Relaxed structures: Pnma Ir3Si4(100) on P63/mmc Cr2AlC(0001)

4 cells of Ir3Si4(100) on 12 of Cr2AlC(0001), with [001] along [11-20]; the film is strained by −0.6% and −2.5% in the plane and +0.8% along its normal. The learned potential PET-MAD placed the film on the substrate, for up to three pairs of terminations. DFT then relaxed up to 6 Å on each side of the interface, with the rest of the substrate held and the rest of the film rigid, and the same atoms of each slab alone.

The strained slab of Pnma Ir3Si4(100) alone (48 Ir and 64 Si atoms), relaxed in r2SCAN+rVV10:
112
Lattice="-5.6485 0 0 0 -14.6751 0 0 0 32" pbc="T T F"
Si -0.49 -11.413 6.822
Si -0.49 -4.075 6.822
Si -1.084 -7.744 7.115
Si -1.084 -0.406 7.115
Ir -2.143 -12.991 7.355
Ir -2.143 -9.835 7.355
Ir -2.143 -5.653 7.355
Ir -2.143 -2.497 7.355
Ir -4.373 -11.413 8.427
Ir -4.6 -7.744 8.423
Ir -4.373 -4.076 8.427
Ir -4.6 -0.406 8.423
Si -0.316 -13.193 8.751
Si -0.316 -9.633 8.751
Si -0.316 -5.855 8.751
Si -0.316 -2.295 8.751
Si -2.927 -13.261 9.521
Si -2.927 -9.566 9.522
Si -2.927 -5.924 9.521
Si -2.927 -2.228 9.522
Si -5.488 -11.413 10.515
Si -5.519 -7.744 10.525
Si -5.488 -4.075 10.515
Si -5.519 -0.406 10.525
Ir -1.095 -13.24 11.13
Ir -1.095 -9.585 11.131
Ir -1.095 -5.902 11.13
Ir -1.095 -2.248 11.131
Ir -3.286 -11.413 11.2
Ir -3.283 -7.743 11.166
Ir -3.286 -4.075 11.2
Ir -3.283 -0.406 11.166
Si -4.522 -13.246 12.168
Si -4.521 -9.579 12.168
Si -4.522 -5.909 12.168
Si -4.521 -2.241 12.168
Si -1.684 -11.409 12.975
Si -1.684 -7.74 12.975
Si -1.684 -4.072 12.975
Si -1.684 -0.403 12.975
Ir -0.451 -13.229 13.988
Ir -3.916 -11.435 14.019
Ir -0.451 -9.561 13.988
Ir -3.916 -7.767 14.019
Ir -0.451 -5.892 13.988
Ir -3.916 -4.098 14.019
Ir -0.451 -2.223 13.988
Ir -3.916 -0.429 14.019
Si -2.678 -13.266 14.618
Si -2.678 -9.598 14.618
Si -2.678 -5.929 14.618
Si -2.678 -2.26 14.618
Si -0.047 -11.406 15.622
Si -0.047 -7.737 15.622
Si -0.047 -4.069 15.622
Si -0.047 -0.4 15.622
Si -3.145 -11.409 16.382
Si -3.145 -7.74 16.382
Si -3.145 -4.072 16.382
Si -3.145 -0.403 16.382
Ir -1.551 -13.243 16.736
Ir -1.551 -9.574 16.736
Ir -1.551 -5.906 16.736
Ir -1.551 -2.237 16.736
Ir -5.021 -11.401 17.933
Ir -5.021 -7.732 17.933
Ir -5.021 -4.064 17.933
Ir -5.021 -0.395 17.933
Si -3.429 -13.235 18.29
Si -3.429 -9.567 18.29
Si -3.429 -5.898 18.29
Si -3.429 -2.229 18.29
Si -0.877 -13.225 19.046
Si -0.877 -9.556 19.046
Si -0.877 -5.888 19.046
Si -0.877 -2.219 19.046
Si -3.9 -11.393 20.064
Si -3.9 -7.724 20.064
Si -3.9 -4.055 20.064
Si -3.9 -0.386 20.064
Ir -0.491 -11.394 20.638
Ir -0.491 -7.725 20.638
Ir -0.491 -4.056 20.638
Ir -0.491 -0.387 20.638
Ir -2.666 -13.227 20.654
Ir -2.666 -9.558 20.654
Ir -2.666 -5.889 20.654
Ir -2.666 -2.22 20.654
Si -4.898 -13.226 21.703
Si -4.898 -9.557 21.703
Si -4.898 -5.888 21.703
Si -4.898 -2.22 21.703
Si -2.019 -11.393 22.518
Si -2.019 -7.724 22.518
Si -2.019 -4.055 22.518
Si -2.019 -0.387 22.518
Ir -5.402 -11.39 23.434
Ir -5.402 -7.721 23.434
Ir -5.402 -4.053 23.434
Ir -5.402 -0.384 23.434
Ir -3.239 -13.228 23.519
Ir -3.239 -9.559 23.519
Ir -3.239 -5.89 23.519
Ir -3.239 -2.221 23.519
Si -0.984 -13.224 24.114
Si -0.984 -9.555 24.114
Si -0.984 -5.886 24.114
Si -0.984 -2.217 24.114
Si -3.71 -11.395 25.062
Si -3.71 -7.726 25.062
Si -3.71 -4.058 25.062
Si -3.71 -0.389 25.062
